Relaxed surfaces of HfAsTe (Immm)

Miller indices refer to the conventional cell with roughly a = 3.8 Å, b = 13.2 Å, c = 5.6 Å. A slab's termination, or an adsorbate's site, needn't be the most stable one. Unless it was free, the lattice is the bulk crystal's, which may come from another functional.

A (011) slab (6 As, 6 Hf and 6 Te atoms), relaxed in r2SCAN+rVV10:
18
Lattice="3.7262 0 0 1.8631 7.1981 0 0 0 28.3567" pbc="T T F"
Te 1.863 2.38 7.325
As 3.726 5.638 7.807
Hf 3.726 0.479 8.493
Hf 1.863 4.505 9.57
As 3.726 6.511 10.13
Te 3.726 2.484 10.572
Te 1.863 4.687 12.633
As 1.863 0.606 13.032
Hf 3.726 2.614 13.554
Hf 1.863 6.761 14.802
As 1.863 1.571 15.324
Te 3.726 4.688 15.723
Te 1.863 6.891 17.784
As 1.863 2.864 18.227
Hf 3.726 4.869 18.787
Hf 3.726 1.698 19.864
As 1.863 3.736 20.55
Te 3.726 6.995 21.032

A (001) slab (10 As, 10 Hf and 10 Te atoms), relaxed in r2SCAN+rVV10 with the first 8 atoms held:
30
Lattice="3.7262 0 0 0 13.2633 0 0 0 28.7021" pbc="T T F"
As 0 6.632 12.806
As 1.863 0 13.097
Hf 0 1.643 14.351
Te 1.863 3.913 14.351
Te 1.863 9.351 14.351
Hf 0 11.621 14.351
As 1.863 0 15.605
As 0 6.632 15.896
As 1.863 0 7.595
Te 1.863 3.865 8.588
Te 1.863 9.399 8.588
Hf 0 1.667 8.934
Hf 0 11.597 8.934
As 1.863 0 10.082
As 0 6.632 10.296
Hf 1.863 4.969 11.509
Hf 1.863 8.294 11.509
Te 0 2.727 11.607
Te 0 10.536 11.607
Te 0 2.727 17.095
Te 0 10.536 17.095
Hf 1.863 4.969 17.193
Hf 1.863 8.294 17.193
As 0 6.632 18.406
As 1.863 0 18.62
Hf 0 1.667 19.768
Hf 0 11.597 19.768
Te 1.863 3.865 20.114
Te 1.863 9.399 20.114
As 1.863 0 21.108
